Relaxed point defects in SrCeO3 (Pnma)

Each is one defect in a periodic cell, named by the atoms that it adds and removes. Nearby atoms may have rearranged, and its site needn't be the most stable one. Unless it was free, the lattice is the bulk crystal's, which may come from another functional.

Ce in place of one O atom (Ce17O47Sr16, charge +4, atomic moments summing to 1.6 μB), loosely relaxed in r2SCAN:
80
Lattice="0 0 12.0168 -6.172 -8.5992 6.0084 6.172 -8.5992 6.0084" pbc="T T T"
Sr -0.333 -2.269 3.108
O 1.234 -3.879 4.225
O -1.872 -3.839 4.893
O -0.264 -6.451 5.494
Ce -0.022 -8.609 6.037
Ce -0.021 -4.289 6.038
Sr -2.847 -6.451 6.063
Sr 3.401 -6.449 6.099
O 0.28 -2.178 6.62
O 1.88 -8.158 7.186
O 1.882 -4.74 7.187
O -4.425 -7.987 7.292
O 4.877 -8.136 7.717
O -1.306 -7.944 7.996
O -1.308 -4.95 7.994
O -2.717 -10.858 8.189
O 3.36 -10.781 8.389
Sr 0.846 -6.449 8.601
Ce -3.302 -8.963 8.848
Sr -0.187 -10.822 9.025
Ce 3.147 -8.658 9
Sr -0.185 -2.079 9.026
Ce 3.079 -12.873 9.089
O 3.076 -6.45 9.556
Ce -1.783 -6.444 9.75
O -4.959 -9.233 10.208
O 1.252 -9.094 10.229
O 1.251 -3.805 10.229
O 1.292 -12.365 10.297
O -1.79 -12.192 10.716
O 4.374 -9.104 10.763
O -2.093 -8.451 10.869
O -2.095 -4.442 10.87
O -0.086 -6.449 11.104
O -0.323 -15.048 11.35
Sr 2.765 -10.65 11.824
Ce -0.036 -12.874 11.989
Sr -3.408 -10.709 11.988
Ce 0.02 -8.606 12.047
Ce 6.16 -8.595 12.009
Ce 0.021 -4.291 12.049
Sr 3.383 -6.451 12.066
O 0.295 -10.727 12.696
Sr -2.868 -6.45 12.667
O 0.293 -2.171 12.694
O 1.809 -8.069 13.223
O 1.81 -4.831 13.223
O 1.749 -13.511 13.305
O -4.424 -8.195 13.351
O -1.293 -13.362 13.725
O -1.223 -8.092 13.836
O 4.892 -8.065 13.772
O -1.223 -4.807 13.837
O 3.456 -10.642 14.202
O -2.811 -10.717 14.4
Sr 0.089 -15.05 14.866
Ce 2.872 -12.537 14.858
Ce -3.025 -12.84 15.008
Ce 3.099 -8.547 15.025
Sr 0.315 -6.45 15.04
Ce 3.1 -4.35 15.025
Sr -0.332 -10.628 15.127
Ce -3.092 -8.624 15.1
O -3.341 -6.449 15.566
O 2.86 -6.45 15.701
O 1.212 -12.27 16.213
O 1.236 -9.02 16.245
O -4.882 -9.131 16.304
O 4.383 -9.306 16.723
O -1.798 -12.395 16.772
O -1.87 -9.062 16.912
O -0.162 -15.049 17.351
Sr -3.409 -10.848 17.832
Ce -0.014 -12.903 18.019
Sr 2.764 -10.79 17.993
Ce 6.137 -8.623 17.999
O 0.282 -10.719 18.634
O 1.749 -13.303 19.357
O -1.28 -13.436 19.779
Sr 0.251 -15.047 20.946

Ce in place of one Sr atom (Ce17O48Sr15, charge +1, atomic moments summing to 0.9 μB), loosely relaxed in r2SCAN:
80
Lattice="0 0 12.0168 -6.172 -8.5992 6.0084 6.172 -8.5992 6.0084" pbc="T T T"
Sr -0.286 -2.158 3.071
O 1.244 -3.81 4.205
O -1.85 -3.807 4.805
O -0.266 -6.451 5.366
Sr 3.366 -6.454 6.039
Ce -0.001 -4.302 6.004
Ce 0.001 -0.003 5.997
Sr -2.794 -6.452 6.093
O 0.278 -2.148 6.644
O 1.868 -8.121 7.204
O 1.872 -4.779 7.204
O -4.424 -7.976 7.325
O -1.263 -8.087 7.796
O -1.265 -4.819 7.792
O 5.025 -8.012 7.894
O -2.798 -10.752 8.351
O 3.383 -10.725 8.366
Sr 0.301 -6.448 8.921
Ce -3.071 -8.615 9.021
Ce 3.091 -8.587 9.013
Ce -3.071 -4.284 9.019
Ce 3.088 -4.31 9.018
Sr -0.271 -10.758 9.081
Sr -0.274 -2.141 9.088
O -3.477 -6.448 9.688
O 2.779 -6.45 9.666
O 1.26 -12.405 10.232
O -4.939 -9.085 10.203
O 1.246 -9.097 10.216
O 1.247 -3.794 10.219
O -1.864 -12.45 10.827
O -1.84 -9.123 10.802
O 4.323 -9.087 10.812
O -1.841 -3.776 10.805
O -0.313 -6.449 11.346
O -0.28 -15.06 11.379
Sr -3.384 -10.773 11.946
Sr 2.796 -10.711 11.915
Ce -0.001 -12.9 12.014
Ce -0.005 -8.596 12.013
Ce -0.007 -4.302 12.008
Sr -2.804 -6.449 12.114
Sr 3.384 -6.448 12.102
O 0.291 -10.761 12.66
O 0.286 -2.128 12.656
O -4.356 -8.089 13.235
O 1.837 -8.103 13.214
O 1.833 -4.792 13.212
O 1.754 -13.522 13.329
O -1.254 -8.1 13.803
O 4.921 -8.066 13.769
O -1.251 -4.792 13.803
O -1.145 -13.47 13.913
O -2.792 -10.768 14.376
O 3.376 -10.741 14.36
Ce 0.361 -15.047 14.894
Sr 0.287 -6.447 14.934
Ce -3.081 -8.599 15.018
Ce 3.085 -8.595 15.005
Ce -3.082 -4.297 15.016
Ce 3.085 -4.303 15.001
Sr -0.288 -10.74 15.091
O 2.8 -6.45 15.635
O -3.351 -6.449 15.661
O 1.227 -12.422 16.205
O -4.919 -9.086 16.249
O 1.247 -9.094 16.224
O -1.851 -12.408 16.821
O -1.855 -9.088 16.826
O 4.314 -9.054 16.841
O -0.253 -15.052 17.167
Sr -3.379 -10.784 17.925
Ce -0.001 -12.899 18.014
Sr 2.79 -10.726 17.955
Ce -0.002 -8.599 18.017
Ce 6.167 -8.6 18.024
O 0.279 -10.751 18.656
O 1.821 -13.405 19.239
O -1.254 -13.442 19.775
Sr 0.299 -15.051 20.956
